Relaxed structures: amorphous Si73Ge22Zn5 oxide

A learned potential made each cell by melting and quenching, and DFT then relaxed it at 0 K.

A cell of the glass, with its volume free (Ge7O66Si25Zn2), relaxed in r2SCAN+rVV10:
100
Lattice="11.4488 0 0 0 11.4488 0 0 0 11.4488" pbc="T T T"
Si 5.943 1.274 0.098
O 1.358 6.222 0.229
O 2.194 3.025 0.363
O 10.991 3.734 0.406
O 7.868 7.763 0.425
O 5.493 9.724 0.544
O 4.474 1.676 0.715
O 8.344 3.919 0.946
O 4.574 4.261 0.923
Si 2.585 7.071 0.907
O 10.287 6.287 1.138
O 6.719 0.388 1.246
Si 3.62 2.95 1.176
Si 0.834 3.195 1.223
O 0.721 10.708 1.371
Ge 10.898 0.433 1.498
Ge 9.802 4.651 1.492
O 5.897 6.587 1.635
O 2.01 8.411 1.584
Si 7.182 7.568 1.882
Si 6.134 10.415 1.887
O 0.338 1.85 1.963
Si 4.854 5.435 1.994
O 3.368 6.213 2.103
O 1.002 4.361 2.355
O 6.945 9.082 2.442
Si 1.287 9.607 2.41
O 9.524 0.09 2.494
O 3.098 3.018 2.745
O 4.8 10.783 2.74
O 8.024 6.721 2.991
O 11.419 9.039 3.124
O 9.776 4.759 3.225
O 5.161 4.759 3.447
O 2.313 10.262 3.481
Si 1.91 3.792 3.573
O 7.093 11.259 3.729
Si 3.885 9.984 3.847
O 5.096 1.981 3.946
O 4.17 8.436 3.857
Si 8.743 11.332 3.904
Si 9.131 6.071 3.99
Zn 3.517 6.766 4.198
O 0.993 2.814 4.442
O 10.089 7.303 4.405
Si 10.514 8.85 4.439
Si 5.436 3.498 4.497
O 2.444 5.011 4.535
O 9.282 9.912 4.487
Ge 5.7 0.505 4.702
O 7.044 3.431 4.71
O 9.021 1.2 4.816
O 4.433 10.834 5.165
O 8.722 5.417 5.406
Ge 7.846 2.186 5.678
O 11.444 9.133 5.704
O 4.583 3.791 5.849
Si 0.611 2.945 6.022
O 4.01 6.43 6.031
O 6.572 1.061 6.152
O 10.979 4.161 6.213
Ge 3.068 4.626 6.271
O 11.423 1.54 6.472
Si 9.435 4.534 6.566
O 2.042 3.244 6.715
O 2.209 8.314 6.841
O 8.66 3.127 6.866
Si 0.849 9.196 7.043
Si 3.135 7.044 7.27
O 2.315 5.653 7.55
O 1.202 10.727 7.452
O 9.315 5.428 7.881
Ge 0.218 0.66 7.96
O 11.379 8.553 8.24
O 9.987 0.155 8.459
O 4.043 7.397 8.56
O 0.753 1.75 9.195
Si 9.065 5.876 9.386
O 8.678 7.449 9.428
O 1.949 8.395 9.768
Si 0.436 8.855 9.752
O 6.69 9.122 9.79
O 4.156 9.682 9.799
O 8.991 2.762 9.923
Si 3.528 8.208 9.852
Zn 10.788 2.594 10.01
O 7.86 5.053 10.126
O 10.549 5.658 10.089
O 0.259 10.404 10.12
Ge 10.066 11.035 10.106
O 5.793 0.256 10.276
Si 8.046 8.523 10.449
Si 5.567 10.105 10.432
O 8.95 9.858 10.688
Si 7.959 3.553 10.815
O 11.096 8.055 10.9
O 6.63 2.644 11.044
O 3.726 7.376 11.241
Si 11.239 6.507 11.298
O 10.197 0.807 11.375

A cell of the glass, with its volume free (Ge8O67Si25Zn), relaxed in r2SCAN+rVV10:
101
Lattice="11.219 0 0 0 11.219 0 0 0 11.219" pbc="T T T"
O 8.754 3.979 0.524
O 11.014 6.289 0.54
O 3.422 8.704 0.5
O 1.31 10.186 0.573
O 3.665 0.08 0.917
O 3.769 5.158 0.852
O 6.373 5.158 0.852
O 8.562 6.656 0.944
O 10.153 0.212 1.142
O 6.16 8.216 1.133
O 5.157 2.866 1.183
Si 7.942 5.174 1.22
Si 2.783 9.979 1.229
O 1.029 4.35 1.289
Si 5.066 4.465 1.542
Ge 4.244 1.491 1.784
Si 0.493 5.763 1.925
O 2.765 2.273 2.266
O 1.305 7.081 2.499
O 11.11 9.344 2.567
Si 10.726 10.936 2.562
O 8.077 4.707 2.747
Si 6.562 8.273 2.689
O 7.913 9.171 2.77
O 2.509 9.507 2.761
O 5.148 0.608 2.982
O 0.727 0.671 3
Si 1.209 8.583 3.144
O 5.104 4.646 3.155
O 10.899 5.262 3.244
O 7.383 2.137 3.263
O 6.799 6.846 3.423
Si 1.783 1.799 3.458
O 5.419 9.024 3.56
O 9.57 11.03 3.69
Si 8.172 3.446 3.765
O 9.695 3.01 3.969
O 1.072 3.112 4.032
Ge 6.381 1.002 4.123
Si 8.426 9.967 4.084
Si 10.962 3.972 4.249
Ge 6.278 5.379 4.247
O 2.747 1.156 4.565
O 7.213 10.826 4.726
O 1.051 8.665 4.751
O 3.637 7.774 4.901
O 7.4 4.206 4.98
Si 4.8 8.92 5.04
O 8.873 8.849 5.143
O 4.165 10.337 5.467
O 5.774 1.693 5.57
O 5.424 5.711 5.715
O 1.672 5.879 5.711
Si 3.057 0.245 5.835
O 10.822 4.411 5.791
O 10.375 6.927 6.097
Ge 2.861 7.006 6.248
O 5.833 8.42 6.224
Si 1.057 9.308 6.24
O 1.695 10.766 6.32
Si 9.659 8.33 6.432
Si 0.203 5.734 6.488
O 10.793 9.416 6.836
O 3.633 1.194 7.003
Ge 5.656 6.844 7.018
Si 5.239 1.485 7.068
O 1.902 8.226 7.134
O 3.983 6.695 7.572
O 5.551 2.914 7.742
O 8.674 8.244 7.689
O 5.822 0.229 7.959
O 0.427 5.661 8.054
O 6.887 6.457 8.192
Si 8.075 7.356 8.875
Zn 1.276 6.934 8.982
O 3.636 10.032 9.39
Ge 5.74 3.087 9.454
Ge 5.042 11.126 9.529
O 7.494 3.399 9.592
O 9.268 6.541 9.652
O 4.767 4.521 9.773
O 1.579 8.652 9.782
O 10.425 3.901 9.905
O 5.04 8.013 9.91
O 11.009 10.886 9.922
O 2.973 6.699 10.023
O 4.977 1.604 10.134
O 2.138 4.234 10.072
O 7.566 8.294 10.082
Si 3.435 8.457 10.109
Si 8.954 3.239 10.321
O 9.258 1.649 10.412
Si 3.435 5.159 10.467
Si 0.443 9.549 10.579
O 6.094 10.337 10.695
Si 6.189 8.715 10.815
Si 10.585 0.879 10.941
Ge 0.686 3.672 10.889
O 10.387 8.58 10.93
O 0.606 1.931 11.14
Si 9.76 7.085 11.126

A cell of the glass, with its volume free (Ge7O64Si24Zn2), relaxed in r2SCAN+rVV10:
97
Lattice="11.3094 0 0 0 11.3094 0 0 0 11.3094" pbc="T T T"
Si 9.167 9.816 0.077
O 9.332 0.123 0.243
Si 8.307 1.374 0.392
Ge 7.028 5.652 0.493
Si 9.612 4.069 0.566
O 3.894 7.456 0.756
O 1.52 6.066 0.913
O 4.697 0.319 1.15
O 9.008 2.659 1.054
Si 3.965 9.066 1.137
O 3.851 4.393 1.23
O 7.344 7.196 1.22
Si 5.185 3.468 1.255
O 1.689 0.038 1.371
O 5.557 9.211 1.435
O 7.187 0.889 1.475
O 9.441 9.034 1.482
O 6.484 4.392 1.554
O 10.229 4.736 1.933
Ge 2.532 5.177 1.98
Si 5.752 0.903 2.23
Si 6.419 8.089 2.209
O 5.236 2.433 2.497
O 3.119 9.432 2.482
O 1.444 4.004 2.678
Si 2.203 10.763 2.801
O 5.411 7.023 2.882
Si 11.197 4.236 3.104
Ge 9.061 8.922 3.189
O 7.33 8.834 3.312
O 3.04 5.937 3.534
O 5.62 0.128 3.64
O 3.036 0.568 3.66
O 0.942 10.243 3.675
O 10.738 2.874 3.811
O 9.631 10.424 3.861
O 9.572 7.443 4.031
Si 4.471 6.619 4.091
O 0.056 5.386 4.308
Si 4.347 0.405 4.645
Si 11.031 10.633 4.668
O 5.229 5.523 4.974
O 4.109 7.885 4.982
Zn 2.014 4.859 5.065
O 11.293 0.792 5.24
Ge 10.131 6.316 5.247
Si 0.043 2.394 5.257
O 1.502 3.041 5.538
O 3.978 10.422 5.537
O 4.762 1.632 5.599
O 10.874 9.638 5.929
O 9.039 5.143 6.002
O 1.926 8.69 6.048
Si 3.503 8.969 6.002
O 10.364 2.92 6.396
O 11.151 7.07 6.44
O 3.037 5.133 6.678
Ge 4.791 5.282 6.663
Si 0.462 8.557 6.703
O 5.577 3.793 7.011
Si 4.995 2.258 7.112
Si 9.389 3.944 7.141
Zn 2.256 3.241 7.466
O 4.064 8.744 7.482
O 5.553 6.577 7.594
O 8.319 2.914 7.815
O 6.199 1.528 7.908
O 3.665 2.143 7.946
O 6.635 9.053 8.119
Si 5.335 8.074 8.197
O 0.493 8.852 8.268
O 10.019 4.754 8.369
O 8.167 0.095 8.502
Si 7.647 1.667 8.599
O 0.964 3.399 8.737
Ge 7.014 10.308 9.29
Si 11.257 4.396 9.368
O 0.498 5.875 9.746
O 4.968 8.028 9.768
Si 0.416 9.199 9.832
O 5.565 11.157 9.837
O 3.077 6.15 10.048
O 7.735 1.875 10.24
O 1.022 10.659 10.164
O 10.198 9.199 10.315
O 2.988 1.039 10.508
O 5.657 5.759 10.719
Si 1.608 6.546 10.657
Si 4.424 6.809 10.656
O 1.29 8.121 10.661
O 7.692 9.568 10.733
Ge 4.703 1.004 10.815
O 10.729 3.77 10.78
O 5.244 2.66 11.137
O 8.546 5.094 11.193
O 3.298 9.852 11.213
Si 2.216 11.081 11.153

A cell of the glass, with its volume free (Ge8O68Si25Zn2), relaxed in r2SCAN+rVV10:
103
Lattice="11.4025 0 0 0 11.4025 0 0 0 11.4025" pbc="T T T"
Si 10.413 4.295 0.093
O 4.588 2.072 0.348
O 10.827 5.866 0.386
Si 1.678 2.866 0.603
O 0.191 3.344 0.684
O 6.448 4.23 0.847
O 8.168 7.079 0.788
O 0.152 10.769 0.79
O 1.826 1.356 1.086
O 9.199 3.817 1.096
O 4.188 6.289 1.263
O 6.942 1.653 1.522
Ge 9.296 8.277 1.471
Si 3.787 10.442 1.458
Ge 7.684 3.278 1.622
O 2.645 3.81 1.553
O 4.184 8.903 1.595
Si 5.336 1.598 1.66
Si 1.124 0.101 1.817
O 4.804 0.165 2.134
Si 3.613 7.467 2.161
O 2.367 10.56 2.231
O 1.982 7.379 2.36
O 10.737 8.044 2.466
O 8.306 9.346 2.487
O 4.863 2.935 2.811
Si 3.197 3.468 3.025
O 0.355 0.665 3.124
Si 0.617 7.408 3.236
O 7.478 3.412 3.366
O 0.171 5.889 3.625
O 4.249 7.394 3.645
O 2.454 2.196 3.655
O 0.03 3.244 3.675
Si 0.869 1.899 4.037
Si 6.022 3.557 4.028
O 3.176 4.723 4.003
O 7.472 7.14 3.965
Ge 7.539 8.908 3.993
O 5.87 9.466 4.204
O 5.822 5.09 4.411
Si 11.261 4.609 4.548
O 0.974 8.244 4.608
Si 4.764 8.405 4.791
Si 6.614 6.343 5.096
O 5.602 2.566 5.205
O 9.77 4.615 5.167
O 3.454 9.114 5.433
O 8.425 9.458 5.381
O 0.808 1.568 5.58
O 0.973 4.557 5.74
Ge 2.616 5.119 5.663
O 5.575 7.383 5.788
Si 2.075 8.289 5.812
O 2.601 6.776 6.095
O 7.609 5.794 6.222
Si 8.905 4.873 6.509
O 3.296 1.605 6.552
Ge 4.535 2.8 6.601
O 3.806 4.39 6.69
Si 1.681 1.564 6.962
Si 8.661 9.448 6.984
O 8.297 3.501 7.098
O 1.461 8.918 7.162
O 9.563 8.165 7.384
O 9.414 10.813 7.412
O 1.368 0.099 7.522
O 9.861 5.596 7.562
O 7.263 9.349 7.842
O 1.29 2.748 7.927
O 5.722 2.858 7.851
O 7.764 1.27 8.206
Si 7.314 2.787 8.167
Si 1.562 10.112 8.259
Si 9.806 6.957 8.429
Si 9.045 0.364 8.701
O 3.068 10.135 8.89
Zn 11.16 2.794 8.954
O 11.214 7.167 9.163
O 10.237 1.187 9.29
O 3.989 1.246 9.39
Si 7.017 9.868 9.374
O 0.416 10.014 9.404
O 5.609 10.647 9.444
O 8.628 6.869 9.523
O 7.394 3.52 9.638
Si 4.092 11.035 9.74
O 8.285 10.784 9.783
O 10.254 4.101 9.942
O 4.581 4.024 10.12
O 1.862 5.555 10.231
Si 3.897 2.529 10.357
O 6.314 6.186 10.383
O 2.346 2.898 10.546
Ge 6.261 4.475 10.532
O 6.908 8.672 10.451
Ge 0.57 6.6 10.629
Si 7.557 7.219 10.67
Ge 0.069 9.487 11.018
Zn 3.357 5.595 11.234
O 1.141 8.134 11.323
O 9.831 8.944 11.335
O 3.696 10.826 11.296

A cell of the glass, with its volume free (Ge7O66Si25Zn2), relaxed in r2SCAN+rVV10:
100
Lattice="11.4365 0 0 0 11.4365 0 0 0 11.4365" pbc="T T T"
O 8.519 3.254 0.055
Zn 7.156 7.679 0.203
O 8.611 10.527 0.217
O 2.792 7.319 0.281
Si 7.223 11.173 0.734
O 11.05 4.422 0.754
Si 9.777 9.799 1.064
O 2.415 4.944 1.154
O 7.686 1.108 1.422
Si 0.955 10.801 1.413
Si 8.169 2.647 1.512
O 1.46 9.253 1.453
O 6.044 7.526 1.594
Si 2.699 8.252 1.611
O 6.594 10.04 1.676
O 4.017 9.232 1.794
O 10.801 10.829 1.766
O 6.823 3.395 2.037
Si 10.939 3.763 2.216
Si 5.576 8.925 2.245
O 9.161 8.872 2.247
O 9.583 2.846 2.338
O 4.059 3.13 2.318
O 1.846 0.252 2.391
O 0.945 2.999 2.489
Ge 2.472 3.886 2.493
Zn 3.578 0.15 2.702
O 2.555 7.343 2.948
O 5.312 0.365 2.985
Si 5.509 3.586 2.975
O 10.825 4.959 3.281
O 5.556 5.139 3.456
Si 9.533 8.732 3.82
O 2.535 4.838 3.95
O 5.54 9.061 3.873
O 9.74 7.175 4.121
O 7.93 1.073 4.225
Si 2.29 6.417 4.246
O 10.897 9.517 4.199
Ge 6.162 1.062 4.296
O 5.654 2.732 4.343
Si 10.749 5.99 4.51
Si 6.488 5.5 4.745
O 7.022 7 4.73
O 8.321 9.394 4.685
O 7.815 4.571 4.762
O 0.778 6.611 4.789
Ge 6.776 8.674 5.043
O 10.371 0.463 5.178
O 3.3 6.834 5.445
Si 11.193 10.532 5.418
Si 8.969 1.187 5.488
O 1.369 10.782 5.548
O 5.748 0.357 5.845
O 9.338 2.727 5.814
O 10.175 5.225 5.812
Si 8.882 4.265 5.949
O 5.619 5.262 6.091
Ge 4.185 6.022 6.699
O 6.462 9.018 6.717
O 3.799 9.668 6.661
O 8.206 0.543 6.789
O 10.656 9.852 6.785
Ge 2.357 10.574 6.983
Si 6.643 0.879 7.101
O 6.495 2.493 7.191
O 8.154 4.565 7.369
O 2.853 0.742 7.495
O 3.435 4.768 7.644
Ge 4.994 8.875 7.667
O 4.597 7.205 7.916
Si 7.23 3.526 8.2
O 1.443 9.637 8.164
Si 11.241 9.697 8.279
O 6.061 0.26 8.442
O 10.563 8.382 8.908
Si 2.917 1.288 9.032
O 8.279 2.627 9.071
Ge 4.31 4.254 9.08
O 6.068 4.282 9.054
O 10.923 11.033 9.13
O 3.765 2.628 9.274
O 5.194 9.457 9.311
O 1.375 1.524 9.471
O 10.446 4.027 9.722
Si 5.281 11.045 9.686
O 3.765 0.165 9.875
Si 0.172 0.657 10.139
Si 9.416 2.861 10.199
Si 9.852 7.907 10.289
O 8.245 7.952 10.268
O 3.908 5.286 10.421
O 1.259 5.474 10.361
O 10.359 1.594 10.577
Si 11.157 5.088 10.725
O 10.283 6.413 10.673
O 6.144 11.387 10.993
Si 2.6 5.773 11.24
O 0.957 11.346 11.324
O 10.517 8.857 11.433

A cell of the glass, with its volume free (Ge8O67Si25Zn), relaxed in r2SCAN+rVV10:
101
Lattice="11.4267 0 0 0 11.4267 0 0 0 11.4267" pbc="T T T"
O 4.142 6.437 0.029
Si 11.212 5.47 0.055
O 4.786 1.897 0.205
O 8.07 7.375 0.233
Ge 2.546 6.871 0.545
O 6.251 9.412 0.509
O 1.337 5.562 0.581
Si 6.324 1.965 0.692
O 6.845 0.464 1.016
Ge 3.594 1.046 1.132
O 10.022 5.721 1.125
O 11.127 2.155 1.302
Si 8.583 6.413 1.429
O 0.118 8.408 1.357
Si 5.987 10.604 1.556
O 7.593 5.176 1.805
O 4.424 11.056 1.756
O 6.365 2.823 2.049
O 2.446 7.527 2.181
O 3.094 2.247 2.338
O 8.908 2.979 2.461
Si 7.533 3.771 2.625
Si 10.399 2.441 2.712
O 8.655 7.41 2.695
Si 0.974 8.042 2.708
O 6.455 9.981 2.947
O 4.467 4.573 3.246
O 0.125 6.869 3.442
O 11.189 3.625 3.478
O 10.331 1.093 3.59
Si 3.616 3.192 3.577
O 1.137 9.244 3.799
O 7.104 4.048 4.166
O 6.608 6.665 4.184
Si 8.11 7.299 4.215
Ge 5.744 5.145 4.344
Si 7.034 10.074 4.434
O 8.085 11.295 4.394
O 4.602 2.295 4.516
O 2.36 3.665 4.488
Si 9.609 0.233 4.761
O 7.907 8.77 4.831
Ge 0.706 3.871 4.913
Si 10.965 6.699 4.949
O 9.34 6.549 4.998
O 10.518 10.36 5.012
Si 0.416 9.486 5.269
O 5.759 10.211 5.427
O 0.278 5.415 5.597
O 11.412 8.008 5.8
O 4.946 5.329 5.889
O 9.453 1.088 6.113
Ge 4.477 1.775 6.152
O 0.262 2.746 6.17
O 3.121 0.676 6.285
O 8.905 3.884 6.382
O 1.354 10.196 6.37
O 6.09 1.239 6.617
Ge 10.034 2.592 6.72
O 5.654 8.031 6.777
Si 5.349 9.588 6.881
Ge 5.655 6.35 7.125
O 7.362 5.963 7.168
Si 2.565 10.88 7.2
O 4.068 3.005 7.327
O 3.794 9.819 7.29
Si 8.332 4.74 7.659
O 6.261 10.39 7.976
Si 6.303 0.579 8.102
O 9.819 8.733 8.228
O 9.961 2.387 8.427
O 9.567 5.278 8.516
O 7.384 3.777 8.574
O 4.657 6.138 8.555
Zn 9.949 7.001 8.576
O 2.055 11.357 8.692
O 7.629 1.047 8.857
O 5.002 1.106 8.937
Si 4.194 2.536 8.878
O 9.88 11.25 8.951
Si 9.182 1.234 9.25
O 2.759 2.326 9.547
Si 9.729 9.741 9.452
O 4.989 3.673 9.666
Si 1.939 0.989 9.941
Si 6.56 3.894 9.948
O 6.215 7.965 9.881
Ge 5.307 6.498 10.141
O 0.464 1.524 10.252
O 8.339 9.584 10.302
O 11.059 6.857 10.541
O 10.998 9.508 10.469
O 6.592 5.385 10.566
O 9.43 1.739 10.777
O 11.007 3.999 10.85
O 1.894 8.112 10.888
O 7.108 2.805 10.995
Si 7.252 8.603 10.966
Si 10.872 2.393 11.146
Si 0.293 8.282 11.167
O 2.463 0.415 11.391
